Relaxed point defects in Tl4Rb3I7 (R3)

Each is one defect in a periodic cell, named by the atoms that it adds and removes. Nearby atoms may have rearranged, and its site needn't be the most stable one. Unless it was free, the lattice is the bulk crystal's, which may come from another functional.

One interstitial H atom (HI28Rb12Tl16, charge +1), loosely relaxed in r2SCAN:
57
Lattice="-6.7333 11.6624 0 6.7333 11.6624 0 0 7.775 -16.6343" pbc="T T T"
I 0.049 15.575 -14.71
I -4.855 17.373 -14.561
I -1.087 20.464 -14.627
I -1.932 25.67 -14.591
I 0.862 10.485 -14.544
I 3.975 18.913 -14.545
I 2.916 23.814 -14.532
Tl -0.231 23.24 -12.916
Rb -2.824 15.051 -12.568
Tl 5.717 16.813 -12.633
Tl -1.87 10.072 -12.507
Rb 1.914 13.324 -12.473
Rb 0.983 18.371 -12.504
Tl -3.877 20.033 -12.47
I -0.006 7.757 -10.507
I 2.964 16.132 -10.399
I -1.929 17.863 -10.384
I -2.707 22.766 -10.445
I 1.041 25.463 -10.382
I -1.035 12.775 -10.338
I 1.783 21.644 -10.347
H 1.406 23.643 -10.336
Rb 1.069 10.57 -8.354
Tl 0.036 15.617 -8.364
Rb -4.795 17.191 -8.269
Rb 3.812 18.974 -8.305
Tl 4.676 13.874 -8.228
Tl -1.039 20.563 -8.237
Tl -3.492 12.265 -7.902
I 0.033 23.365 -6.384
I 1.909 13.485 -6.266
I 0.858 18.266 -6.254
I -1.035 4.965 -6.248
I 2.954 8.313 -6.19
I -2.682 15.047 -6.166
I -1.776 10.018 -6.124
Tl 0.036 7.739 -4.156
Rb 3.843 11.193 -4.162
Rb -5.712 14.475 -4.165
Tl 2.887 16.16 -4.151
Rb 1.912 21.066 -4.176
Tl -0.898 12.787 -4.067
Tl -1.909 17.838 -4.092
I 0.002 15.584 -2.181
I 1.896 5.703 -2.069
I -2.737 7.176 -2.115
I 0.873 10.457 -2.095
I -3.775 12.168 -2.085
I 4.834 14 -2.065
I -1.014 20.581 -2.049
Tl 2.873 8.388 -0.065
Tl -1.953 9.944 -0.065
Tl -6.705 11.705 -0.076
Rb 1.905 13.299 -0.055
Tl -0.942 4.996 -0.014
Rb -2.948 15.047 -0.047
Rb 1.041 18.367 -0.027

One interstitial H atom (HI28Rb12Tl16, charge -1), loosely relaxed in r2SCAN:
57
Lattice="-6.7333 11.6624 0 6.7333 11.6624 0 0 7.775 -16.6343" pbc="T T T"
Tl -0.969 12.729 -16.555
Tl -1.914 17.788 -16.598
Rb 0.95 26.172 -16.574
I 3.979 18.842 -14.998
I 0.907 10.386 -14.64
I 0.004 15.583 -14.632
I -4.76 17.446 -14.625
I -0.9 20.556 -14.555
I 2.908 23.867 -14.547
I -2.022 25.635 -14.531
Rb 1.781 13.182 -12.499
Rb -2.957 15.061 -12.479
Rb 1.225 18.378 -12.472
Tl -3.716 20.062 -12.541
Tl -0.015 23.48 -12.532
Tl 4.55 20.947 -12.259
Tl 5.298 17.25 -12.223
H 4.047 18.921 -11.636
I 0.377 7.901 -10.383
I -1.801 17.864 -10.416
I -2.746 22.783 -10.401
I 2.787 15.816 -10.27
I 1.682 21.384 -10.301
I 0.909 26.015 -10.305
I -1.079 12.876 -10.241
Rb 3.852 18.933 -8.577
Rb 1.055 10.695 -8.267
Tl -3.875 12.287 -8.281
Tl 4.832 13.853 -8.311
Tl -0.035 15.561 -8.319
Rb -4.711 17.169 -8.294
Tl -0.992 20.551 -8.286
I -1.029 5.036 -6.298
I 0.921 18.325 -6.269
I -0.034 23.295 -6.279
I 2.886 8.313 -6.166
I -1.894 10.021 -6.25
I 1.949 13.518 -6.182
I -2.759 14.966 -6.161
Tl -0.04 7.773 -4.196
Tl -0.906 12.743 -4.185
Rb -5.748 14.461 -4.209
Tl 2.91 16.224 -4.195
Tl -1.929 17.796 -4.176
Rb 1.948 21.057 -4.159
Rb 3.816 11.164 -4.118
I -3.699 12.203 -2.152
I 0.008 15.61 -2.245
I 1.87 5.644 -2.138
I 0.875 10.466 -2.112
I 4.83 14.036 -2.106
I -1.018 20.501 -2.099
I -2.765 7.196 -2.018
Tl 2.862 8.272 -0.051
Tl -6.619 11.697 -0.125
Rb 1.895 13.385 -0.115
Rb -2.871 15.039 -0.047

One interstitial H atom (HI28Rb12Tl16, atomic moments summing to 0.5 μB), relaxed in r2SCAN:
57
Lattice="-6.7333 11.6624 0 6.7333 11.6624 0 0 7.775 -16.6343" pbc="T T T"
Tl -0.952 12.772 -16.619
Tl -1.95 17.778 -16.617
Rb -2.931 22.831 -16.628
Rb 1.009 26.135 -16.622
I -0.009 15.572 -14.65
I 3.972 18.848 -14.658
I 0.848 10.443 -14.552
I -4.861 17.385 -14.553
I -1.021 20.549 -14.524
I 2.94 23.837 -14.533
I -1.934 25.655 -14.532
Rb 1.874 13.278 -12.486
Rb -2.935 15.052 -12.482
Rb 1.057 18.36 -12.47
Tl -3.819 20.042 -12.484
Tl -0.015 23.368 -12.51
Tl -1.983 9.955 -12.439
Tl 5.737 16.691 -12.439
H 4.402 19.019 -11.851
I 0.084 7.811 -10.452
I -1.058 12.755 -10.373
I 2.928 16.028 -10.361
I -1.895 17.867 -10.386
I 1.845 21.289 -10.386
I -2.749 22.767 -10.397
I 0.847 26.036 -10.394
Tl -0.011 15.566 -8.351
Rb 3.813 18.947 -8.365
Rb 1.023 10.604 -8.308
Tl -3.859 12.269 -8.308
Tl 4.795 13.888 -8.298
Rb -4.811 17.173 -8.312
Tl -0.96 20.555 -8.311
I 0.865 18.252 -6.252
I -0.008 23.331 -6.336
I -1.044 5.013 -6.223
I 2.938 8.299 -6.217
I -1.912 10.088 -6.228
I 1.887 13.497 -6.228
I -2.744 14.972 -6.233
Tl -0.01 7.802 -4.195
Rb 3.808 11.165 -4.161
Tl -0.942 12.783 -4.158
Rb -5.72 14.471 -4.174
Tl 2.883 16.162 -4.151
Tl -1.942 17.788 -4.154
Rb 1.902 21.07 -4.165
I -0.012 15.581 -2.183
I 1.878 5.7 -2.089
I -2.748 7.208 -2.067
I 0.855 10.476 -2.085
I -3.791 12.185 -2.058
I 4.819 13.99 -2.064
I -1.041 20.529 -2.063
Tl -6.712 11.687 -0.056
Tl 2.859 8.346 -0.021
Rb 1.891 13.308 -0.027
